Relaxed surfaces of C5H4 (Cm)

Miller indices refer to the conventional cell with roughly a = 25.3 Å, b = 7.0 Å, c = 4.3 Å, beta = 94.5°. A slab's termination, or an adsorbate's site, needn't be the most stable one. Unless it was free, the lattice is the bulk crystal's, which may come from another functional.

A (110) slab (50 C and 40 H atoms), relaxed in r2SCAN+rVV10 with the first 32 atoms held:
90
Lattice="4.2784 0 0 -1.2246 12.916 0 0 0 26.5785" pbc="T T F"
H 3.023 12.385 10.956
C 0.63 2.158 11.109
H 0.013 4.901 11.257
H 0.919 11.187 11.293
C 1.464 0.935 11.452
H 2.14 3.599 11.612
H 3.072 9.886 11.648
C -0.592 12.626 11.796
H -0.033 2.398 11.949
C 0.257 11.412 12.137
H 2.128 1.172 12.293
C -0.565 10.18 12.483
H 3.023 12.857 12.639
H 0.086 9.335 12.72
H 0.919 11.659 12.974
H 1.202 7.513 13.231
H 3.092 7.517 13.23
H 3.072 10.363 13.348
C 0.689 6.596 13.488
C 3.599 6.598 13.488
C 1.424 5.442 13.812
C 2.864 5.443 13.812
C 0.718 4.263 14.143
C 3.571 4.263 14.143
C 1.433 3.073 14.477
C 2.854 3.073 14.477
C 0.722 1.895 14.808
C 3.567 1.895 14.808
C 1.433 0.716 15.139
C 2.854 0.716 15.138
C -0.507 12.442 15.472
C 2.346 12.443 15.472
H 1.192 5.713 6.601
H 3.084 5.715 6.605
C 0.683 4.788 6.828
C 3.592 4.789 6.831
C 1.416 3.627 7.122
C 2.858 3.628 7.124
C 0.711 2.441 7.426
C 3.564 2.442 7.428
C 1.427 1.245 7.738
C 2.848 1.246 7.739
C 0.716 0.062 8.049
C 3.559 0.063 8.049
C 0.202 11.795 8.358
C 1.624 11.795 8.358
C -0.513 10.598 8.665
C 2.339 10.599 8.666
C 0.192 9.41 8.963
C 1.634 9.411 8.964
C -0.541 8.246 9.252
C 2.368 8.249 9.251
H -0.036 7.319 9.487
H 1.857 7.326 9.481
H 0.019 4.432 9.557
H 2.14 3.128 9.932
H 1.313 5.452 10.199
H -0.033 1.926 10.267
C 0.657 4.607 10.426
H 2.128 0.699 10.611
C 1.478 3.374 10.769
C 0.198 11.259 15.79
C 1.64 11.261 15.789
C -0.535 10.101 16.096
C 2.374 10.104 16.095
H -0.029 9.177 16.337
H 1.862 9.185 16.337
H 0.008 6.231 16.381
H 2.155 4.917 16.666
H 1.375 7.237 16.865
H -0.014 3.752 17.098
C 0.718 6.427 17.189
H 2.151 2.512 17.375
C 1.531 5.185 17.525
H -0.012 1.303 17.783
C 0.682 3.983 17.913
H 2.158 0.082 18.014
H 0.15 6.779 18.055
C 1.514 2.75 18.235
H 2.227 5.413 18.339
H 3.055 11.74 18.453
C 0.686 1.526 18.599
H 0.056 4.24 18.777
C 1.534 0.296 18.888
H 2.201 2.981 19.058
C -0.51 11.979 19.244
H 0.129 11.106 19.392
H 0.061 1.753 19.472
H 2.232 0.522 19.7
H -1.08 12.137 20.163

A (010) slab (75 C and 60 H atoms), relaxed in r2SCAN+rVV10:
135
Lattice="4.2784 0 0 1.8291 24.8713 0 0 0 21.7658" pbc="T T F"
H 3.17 8.482 6.444
H 3.055 11.129 6.422
H 3.054 13.719 6.424
H 0.951 9.886 6.545
H 0.914 12.425 6.49
H 3.169 16.373 6.454
H 5.226 14.964 6.551
C 3.677 11.149 7.325
C 4.506 12.424 7.345
C 3.675 13.697 7.328
C 0.743 0.018 7.379
C 3.586 0.019 7.38
C 1.453 1.241 7.385
C 2.875 1.241 7.386
C 0.738 2.476 7.396
C 3.591 2.476 7.397
C 1.444 3.699 7.411
C 2.885 3.7 7.413
C 0.71 4.896 7.43
C 3.619 4.897 7.432
H 1.223 5.847 7.447
C 3.719 8.604 7.382
C 4.529 9.891 7.387
C 4.526 14.956 7.393
C 3.714 16.242 7.393
H 3.045 19.056 7.406
H 4.937 19.063 7.402
C 2.539 20.01 7.394
C 5.449 20.013 7.395
C 3.273 21.208 7.386
C 4.714 21.21 7.387
C 2.567 22.432 7.38
C 5.42 22.433 7.381
C 3.283 23.667 7.378
C 4.704 23.668 7.378
H 3.11 5.85 7.452
H 4.371 7.737 7.507
H 4.37 17.106 7.527
H 2.992 8.592 8.199
H 2.978 11.155 8.17
H 5.144 12.424 8.238
H 2.976 13.688 8.173
H 2.985 16.252 8.208
H 0.871 9.927 8.289
H 5.146 14.918 8.295
H 4.262 1.26 10.009
H 2.155 2.508 10.01
H 4.305 3.852 10
H 1.857 20.992 10
H 3.986 22.335 10.01
H 1.814 23.582 10.009
H 3.973 24.858 10.009
C 0.647 1.256 10.883
C 1.494 2.518 10.883
C 0.667 3.794 10.883
H 1.321 4.67 10.883
H 1.814 6.608 10.883
H 4.199 6.599 10.883
C 2.325 7.559 10.883
C 3.694 7.556 10.883
C 1.591 8.756 10.883
C 4.427 8.754 10.883
C 2.296 9.981 10.883
C 3.722 9.979 10.883
C 1.581 11.216 10.883
C 4.437 11.215 10.883
C 2.291 12.439 10.883
C 3.727 12.439 10.883
C 1.581 13.663 10.883
C 4.437 13.662 10.883
C 2.297 14.899 10.883
C 3.722 14.898 10.883
C 1.591 16.124 10.883
C 4.427 16.123 10.883
C 2.325 17.323 10.883
C 3.694 17.32 10.883
H 1.82 18.278 10.883
H 4.207 18.272 10.883
H 3.146 20.167 10.883
C 2.498 21.047 10.883
C 3.324 22.324 10.883
C 2.477 23.586 10.883
C 3.31 24.857 10.883
H 4.262 1.26 11.757
H 2.155 2.508 11.756
H 4.305 3.852 11.766
H 1.857 20.992 11.766
H 3.986 22.335 11.756
H 1.814 23.582 11.757
H 3.973 24.858 11.757
H 0.871 9.927 13.477
H 5.144 12.424 13.528
H 5.146 14.918 13.471
H 2.992 8.592 13.567
H 2.978 11.155 13.595
H 2.976 13.688 13.593
H 2.985 16.252 13.558
H 4.37 17.106 14.239
C 0.71 4.896 14.336
C 3.619 4.897 14.334
H 1.223 5.847 14.319
H 3.11 5.85 14.314
H 4.371 7.737 14.259
C 0.743 0.018 14.386
C 3.586 0.019 14.386
C 1.453 1.241 14.381
C 2.875 1.241 14.38
C 0.738 2.476 14.37
C 3.591 2.476 14.369
C 1.444 3.699 14.355
C 2.885 3.7 14.353
C 3.719 8.604 14.383
C 4.529 9.891 14.379
C 3.677 11.149 14.44
C 4.506 12.424 14.42
C 3.675 13.697 14.438
C 4.526 14.956 14.373
C 3.714 16.242 14.372
H 3.045 19.056 14.36
H 4.937 19.063 14.364
C 2.539 20.01 14.371
C 5.449 20.013 14.371
C 3.273 21.208 14.38
C 4.714 21.21 14.379
C 2.567 22.432 14.385
C 5.42 22.433 14.384
C 3.283 23.667 14.388
C 4.704 23.668 14.387
H 0.951 9.886 15.221
H 5.226 14.964 15.215
H 3.17 8.482 15.322
H 3.055 11.129 15.344
H 0.914 12.425 15.275
H 3.054 13.719 15.342
H 3.169 16.373 15.312

A (110) slab (50 C and 40 H atoms), relaxed in r2SCAN+rVV10 with the first 32 atoms held:
90
Lattice="4.2784 0 0 -1.2246 12.916 0 0 0 26.5696" pbc="T T F"
C 0.718 4.263 11.097
C 3.571 4.263 11.097
C 1.433 3.073 11.431
C 2.854 3.073 11.431
C 0.722 1.895 11.762
C 3.567 1.895 11.761
C 1.433 0.716 12.092
C 2.854 0.716 12.092
C -0.507 12.442 12.426
C 2.346 12.443 12.426
C 0.199 11.263 12.757
C 1.639 11.264 12.757
C -0.535 10.108 13.081
C 2.375 10.11 13.081
H 0.013 6.309 13.23
H -0.03 9.187 13.34
H 1.863 9.195 13.337
H 2.14 5.013 13.604
H -0.033 3.812 13.94
H 1.309 7.332 13.86
C 0.654 6.489 14.097
H 2.128 2.585 14.285
C 1.478 5.259 14.442
H -0.03 1.355 14.63
C 0.63 4.044 14.783
H 0.013 6.787 14.93
H 2.144 0.157 14.967
C 1.464 2.821 15.126
H 2.14 5.485 15.286
H 3.072 11.772 15.322
C 0.633 1.596 15.47
H -0.033 4.284 15.623
H 0.11 4.538 6.424
H 2.198 3.234 6.869
H 0.027 2.005 7.118
H 1.325 5.567 7.188
C 0.687 4.694 7.339
H 2.17 0.775 7.514
C 1.507 3.461 7.688
H 3.08 12.435 7.81
C 0.66 2.231 7.984
H -0.021 4.934 8.136
H 0.974 11.258 8.239
C 1.489 1.006 8.342
H 3.177 9.895 8.53
H 2.139 3.674 8.557
C -0.567 12.691 8.67
H -0.031 2.456 8.806
C 0.281 11.488 9.055
H 2.133 1.244 9.197
C -0.534 10.248 9.395
H 4.245 0.009 9.489
H 0.116 9.435 9.726
H 0.91 11.755 9.911
H 1.202 7.523 10.233
H 3.092 7.529 10.236
H 3.033 10.451 10.2
C 0.69 6.603 10.476
C 3.599 6.605 10.476
C 1.423 5.445 10.78
C 2.865 5.446 10.78
C 1.482 0.381 15.81
H 2.128 3.058 15.967
C -0.563 12.064 16.155
H -0.03 1.827 16.313
H 0.087 11.217 16.387
H 2.144 0.628 16.647
H 1.201 9.381 17.044
H 3.092 9.385 17.042
H 3.075 12.245 17.021
C -0.68 8.461 17.283
C 0.689 8.46 17.285
C 1.423 7.299 17.581
C 2.865 7.299 17.58
C 0.718 6.113 17.886
C 3.57 6.113 17.886
C 1.433 4.918 18.2
C 2.854 4.918 18.199
C 0.722 3.735 18.514
C 3.565 3.735 18.513
C 1.432 2.554 18.829
C 2.854 2.553 18.828
C 0.717 1.359 19.146
C 3.57 1.359 19.145
C 1.422 0.175 19.457
C 2.864 0.174 19.455
C -0.536 11.932 19.757
C 2.373 11.931 19.755
H -0.027 11.008 19.988
H 1.864 11.007 19.989

A (100) slab (25 C and 20 H atoms), relaxed in r2SCAN+rVV10:
45
Lattice="4.2784 0 0 0 6.9797 0 0 0 24.6996" pbc="T T F"
H 1.191 0 6.529
H 3.081 0 6.528
C 0.68 0 7.481
C 3.59 0 7.48
H 1.292 3.49 7.653
H 0.014 2.61 8.498
C 0.659 3.49 8.545
H 0.014 4.37 8.498
C 1.414 0 8.677
C 2.856 0 8.677
H 2.154 2.618 9.828
C 1.492 3.49 9.819
H 2.154 4.362 9.828
C 0.709 0 9.901
C 3.562 0 9.901
C 1.425 0 11.136
C 2.846 0 11.135
H 4.263 2.617 11.083
C 0.649 3.49 11.085
H 4.263 4.363 11.083
C 0.714 0 12.358
C 3.557 0 12.358
H 2.146 2.617 12.358
C 1.482 3.49 12.358
H 2.146 4.363 12.358
C 1.425 0 13.581
C 2.846 0 13.581
H 4.263 2.617 13.634
C 0.649 3.49 13.631
H 4.263 4.363 13.634
C 0.709 0 14.816
C 3.562 0 14.816
H 2.155 2.618 14.889
C 1.492 3.49 14.898
H 2.155 4.362 14.889
C 1.414 0 16.04
C 2.856 0 16.04
H 0.015 2.61 16.219
C 0.66 3.49 16.172
H 0.015 4.37 16.219
H 1.293 3.49 17.063
C 0.68 0 17.236
C 3.59 0 17.236
H 1.19 0 18.188
H 3.08 0 18.188
